Relaxed structures from a DFT study of these cases:
- a parallel bilayer of H-MoTe2 in AbA BcB stacking; at +4% biaxial strain, sites lettered from the bottom, anions in capitals
- a parallel bilayer of H-MoTe2 midway between AbA BcB and AbA CaC stacking; at +4% biaxial strain, sites lettered from the bottom, anions in capitals
- a parallel bilayer of H-MoTe2 in AbA AbA stacking; at +4% biaxial strain, sites lettered from the bottom, anions in capitals
- a parallel bilayer of H-MoTe2 sliding from AbA BcB to AbA CaC stacking; at +4% biaxial strain, sites lettered from the bottom, anions in capitals
- a parallel bilayer of H-MoTe2 with its upper layer shifted 1/6 of the cell's long diagonal from AbA AbA stacking; at +4% biaxial strain, sites lettered from the bottom, anions in capitals
- a parallel bilayer of H-MoTe2 with its upper layer shifted 5/12 of the cell's long diagonal from AbA AbA stacking; at +4% biaxial strain, sites lettered from the bottom, anions in capitals

They can include metastable forms, forms that only their symmetry keeps from distorting, and reference structures, such as a clean host or a free molecule. Many lattices were held, and may come from another functional.

A free-standing sheet (1 Mo and 2 Te atoms), relaxed in r2SCAN+rVV10:
3
Lattice="3.1849 -1.8388 0 3.1849 1.8388 0 0 0 18" pbc="T T F"
Te 0 0 7.251
Mo 2.123 0 9
Te 0 0 10.749

A free-standing sheet (2 Mo and 4 Te atoms), relaxed in r2SCAN+rVV10:
6
Lattice="3.1849 -1.8388 0 3.1849 1.8388 0 0 0 25" pbc="T T F"
Te 0 0 6.869
Mo 2.123 0 8.618
Te 0 0 10.369
Te 0 0 14.631
Mo 2.123 0 16.382
Te 0 0 18.131

A free-standing sheet (2 Mo and 4 Te atoms), relaxed in r2SCAN+rVV10 with the layers' lateral shift held:
6
Lattice="3.1849 -1.8388 0 3.1849 1.8388 0 0 0 25" pbc="T T F"
Te 0.005 0 7.032
Mo 2.124 0 8.781
Te 6.365 0 10.532
Te 1.067 0 14.468
Mo 3.184 0 16.219
Te 1.057 0 17.969

A free-standing sheet (2 Mo and 4 Te atoms), relaxed in r2SCAN+rVV10:
6
Lattice="3.1849 -1.8388 0 3.1849 1.8388 0 0 0 25" pbc="T T F"
Te 0 0 7.27
Mo 2.123 0 9.018
Te 0 0 10.769
Te 2.123 0 14.232
Mo 4.247 0 15.981
Te 2.123 0 17.731

A free-standing sheet (2 Mo and 4 Te atoms), relaxed in r2SCAN+rVV10 with the layers' lateral shift held:
6
Lattice="3.1849 -1.8388 0 3.1849 1.8388 0 0 0 25" pbc="T T F"
Te 6.367 0 7.226
Mo 2.123 0 8.975
Te 0.003 0 10.726
Te 2.652 0 14.275
Mo 4.778 0 16.024
Te 2.656 0 17.774

A free-standing sheet (2 Mo and 4 Te atoms), relaxed in r2SCAN+rVV10 with the layers' lateral shift held:
6
Lattice="3.1849 -1.8388 0 3.1849 1.8388 0 0 0 25" pbc="T T F"
Te 0 0 7.195
Mo 2.123 0 8.944
Te 0 0 10.695
Te 3.185 0 14.305
Mo 5.308 0 16.056
Te 3.185 0 17.805

A free-standing sheet (1 Mo and 2 Te atoms), relaxed in r2SCAN+rVV10:
3
Lattice="3.1626 -1.8388 0 3.1626 1.8388 0 0 0 18" pbc="T T F"
Te 6.324 0 7.246
Mo 2.11 0 9
Te 6.324 0 10.754

A free-standing sheet (1 Mo and 2 Te atoms), relaxed in r2SCAN+rVV10:
3
Lattice="3.2072 -1.8388 0 3.2072 1.8388 0 0 0 18" pbc="T T F"
Te 0.001 0 7.255
Mo 2.136 0 9
Te 0.001 0 10.745

A free-standing sheet (1 Mo and 2 Te atoms), relaxed in rev-vdW-DF2:
3
Lattice="3.1729 -1.8319 0 3.1729 1.8319 0 0 0 18" pbc="T T F"
Te 0 0 7.234
Mo 2.115 0 9
Te 0 0 10.766

A free-standing sheet (2 Mo and 4 Te atoms), relaxed in rev-vdW-DF2:
6
Lattice="3.1729 -1.8319 0 3.1729 1.8319 0 0 0 25" pbc="T T F"
Te 0 0 6.886
Mo 2.115 0 8.651
Te 0 0 10.42
Te 0 0 14.58
Mo 2.115 0 16.349
Te 0 0 18.114

A free-standing sheet (2 Mo and 4 Te atoms), relaxed in rev-vdW-DF2 with the layers' lateral shift held:
6
Lattice="3.1729 -1.8319 0 3.1729 1.8319 0 0 0 25" pbc="T T F"
Te 0.005 0 7.046
Mo 2.116 0 8.812
Te 6.34 0 10.581
Te 1.063 0 14.42
Mo 3.172 0 16.188
Te 1.052 0 17.954

A free-standing sheet (2 Mo and 4 Te atoms), relaxed in rev-vdW-DF2:
6
Lattice="3.1729 -1.8319 0 3.1729 1.8319 0 0 0 25" pbc="T T F"
Te 0 0 7.302
Mo 2.115 0 9.066
Te 0 0 10.836
Te 2.115 0 14.166
Mo 4.231 0 15.932
Te 2.115 0 17.699

A free-standing sheet (2 Mo and 4 Te atoms), relaxed in rev-vdW-DF2 with the layers' lateral shift held:
6
Lattice="3.1729 -1.8319 0 3.1729 1.8319 0 0 0 25" pbc="T T F"
Te 6.343 0 7.256
Mo 2.115 0 9.021
Te 0.003 0 10.79
Te 2.641 0 14.211
Mo 4.76 0 15.978
Te 2.646 0 17.744

A free-standing sheet (2 Mo and 4 Te atoms), relaxed in rev-vdW-DF2 with the layers' lateral shift held:
6
Lattice="3.1729 -1.8319 0 3.1729 1.8319 0 0 0 25" pbc="T T F"
Te -0.001 0 7.219
Mo 2.115 0 8.985
Te 0 0 10.753
Te 3.173 0 14.247
Mo 5.288 0 16.015
Te 3.172 0 17.781

A free-standing sheet (1 Mo and 2 Te atoms), relaxed in rev-vdW-DF2:
3
Lattice="3.1507 -1.8319 0 3.1507 1.8319 0 0 0 18" pbc="T T F"
Te 6.3 0 7.23
Mo 2.103 0 9
Te 6.3 0 10.77

A free-standing sheet (1 Mo and 2 Te atoms), relaxed in rev-vdW-DF2:
3
Lattice="3.1951 -1.8319 0 3.1951 1.8319 0 0 0 18" pbc="T T F"
Te 0.001 0 7.238
Mo 2.128 0 9
Te 0.001 0 10.762

A free-standing sheet (1 Mo and 2 Te atoms), relaxed in optB86b-vdW:
3
Lattice="3.1689 -1.8296 0 3.1689 1.8296 0 0 0 18" pbc="T T F"
Te 0 0 7.234
Mo 2.113 0 9
Te 0 0 10.766

A free-standing sheet (2 Mo and 4 Te atoms), relaxed in optB86b-vdW:
6
Lattice="3.1689 -1.8296 0 3.1689 1.8296 0 0 0 25" pbc="T T F"
Te 0 0 6.884
Mo 2.113 0 8.65
Te 0 0 10.419
Te 0 0 14.581
Mo 2.113 0 16.35
Te 0 0 18.116

A free-standing sheet (2 Mo and 4 Te atoms), relaxed in optB86b-vdW with the layers' lateral shift held:
6
Lattice="3.1689 -1.8296 0 3.1689 1.8296 0 0 0 25" pbc="T T F"
Te 0.005 0 7.043
Mo 2.113 0 8.809
Te 6.332 0 10.578
Te 1.062 0 14.422
Mo 3.168 0 16.191
Te 1.051 0 17.957

A free-standing sheet (2 Mo and 4 Te atoms), relaxed in optB86b-vdW:
6
Lattice="3.1689 -1.8296 0 3.1689 1.8296 0 0 0 25" pbc="T T F"
Te 0 0 7.299
Mo 2.113 0 9.064
Te 0 0 10.834
Te 2.113 0 14.167
Mo 4.225 0 15.934
Te 2.113 0 17.701

A free-standing sheet (2 Mo and 4 Te atoms), relaxed in optB86b-vdW with the layers' lateral shift held:
6
Lattice="3.1689 -1.8296 0 3.1689 1.8296 0 0 0 25" pbc="T T F"
Te 6.335 0 7.253
Mo 2.112 0 9.018
Te 0.003 0 10.787
Te 2.638 0 14.214
Mo 4.754 0 15.981
Te 2.643 0 17.748

A free-standing sheet (2 Mo and 4 Te atoms), relaxed in optB86b-vdW with the layers' lateral shift held:
6
Lattice="3.1689 -1.8296 0 3.1689 1.8296 0 0 0 25" pbc="T T F"
Te -0.001 0 7.216
Mo 2.113 0 8.982
Te 0 0 10.751
Te 3.169 0 14.249
Mo 5.282 0 16.018
Te 3.168 0 17.784

A free-standing sheet (1 Mo and 2 Te atoms), relaxed in optB86b-vdW:
3
Lattice="3.1467 -1.8296 0 3.1467 1.8296 0 0 0 18" pbc="T T F"
Te 6.292 0 7.229
Mo 2.1 0 9
Te 6.292 0 10.771

A free-standing sheet (1 Mo and 2 Te atoms), relaxed in optB86b-vdW:
3
Lattice="3.1911 -1.8296 0 3.1911 1.8296 0 0 0 18" pbc="T T F"
Te 0.001 0 7.238
Mo 2.125 0 9
Te 0.001 0 10.762

A free-standing sheet (1 Mo and 2 Te atoms), relaxed in LDA:
3
Lattice="3.1206 -1.8017 0 3.1206 1.8017 0 0 0 18" pbc="T T F"
Te 0 0 7.251
Mo 2.08 0 9
Te 0 0 10.749

A free-standing sheet (2 Mo and 4 Te atoms), relaxed in LDA:
6
Lattice="3.1206 -1.8017 0 3.1206 1.8017 0 0 0 25" pbc="T T F"
Te 0 0 6.913
Mo 2.08 0 8.662
Te 0 0 10.413
Te 0 0 14.587
Mo 2.08 0 16.338
Te 0 0 18.087

A free-standing sheet (2 Mo and 4 Te atoms), relaxed in LDA with the layers' lateral shift held:
6
Lattice="3.1206 -1.8017 0 3.1206 1.8017 0 0 0 25" pbc="T T F"
Te 0.004 0 7.1
Mo 2.081 0 8.849
Te 6.236 0 10.6
Te 1.044 0 14.4
Mo 3.12 0 16.151
Te 1.036 0 17.9

A free-standing sheet (2 Mo and 4 Te atoms), relaxed in LDA:
6
Lattice="3.1206 -1.8017 0 3.1206 1.8017 0 0 0 25" pbc="T T F"
Te 0 0 7.399
Mo 2.08 0 9.146
Te 0 0 10.9
Te 2.08 0 14.102
Mo 4.161 0 15.852
Te 2.08 0 17.601

A free-standing sheet (2 Mo and 4 Te atoms), relaxed in LDA with the layers' lateral shift held:
6
Lattice="3.1206 -1.8017 0 3.1206 1.8017 0 0 0 25" pbc="T T F"
Te 6.238 0 7.347
Mo 2.08 0 9.095
Te 0.004 0 10.847
Te 2.598 0 14.154
Mo 4.681 0 15.904
Te 2.603 0 17.653

A free-standing sheet (2 Mo and 4 Te atoms), relaxed in LDA with the layers' lateral shift held:
6
Lattice="3.1206 -1.8017 0 3.1206 1.8017 0 0 0 25" pbc="T T F"
Te 6.24 0 7.303
Mo 2.08 0 9.051
Te 0.001 0 10.803
Te 3.121 0 14.197
Mo 5.201 0 15.949
Te 3.12 0 17.697

A free-standing sheet (1 Mo and 2 Te atoms), relaxed in LDA:
3
Lattice="3.0987 -1.8017 0 3.0987 1.8017 0 0 0 18" pbc="T T F"
Te 6.196 0 7.246
Mo 2.068 0 9
Te 6.196 0 10.754

A free-standing sheet (1 Mo and 2 Te atoms), relaxed in LDA:
3
Lattice="3.1424 -1.8017 0 3.1424 1.8017 0 0 0 18" pbc="T T F"
Te 0.001 0 7.255
Mo 2.093 0 9
Te 0.001 0 10.745

A free-standing sheet (2 Mo and 4 Te atoms), relaxed in r2SCAN+rVV10 with the layers' lateral shift held:
6
Lattice="3.1849 -1.8388 0 3.1849 1.8388 0 0 0 25" pbc="T T F"
Te 3.185 1.834 7.12
Mo 2.123 -0.001 8.869
Te 3.185 -1.833 10.62
Te 3.185 0.454 14.38
Mo 5.308 0.46 16.131
Te 3.185 0.465 17.88
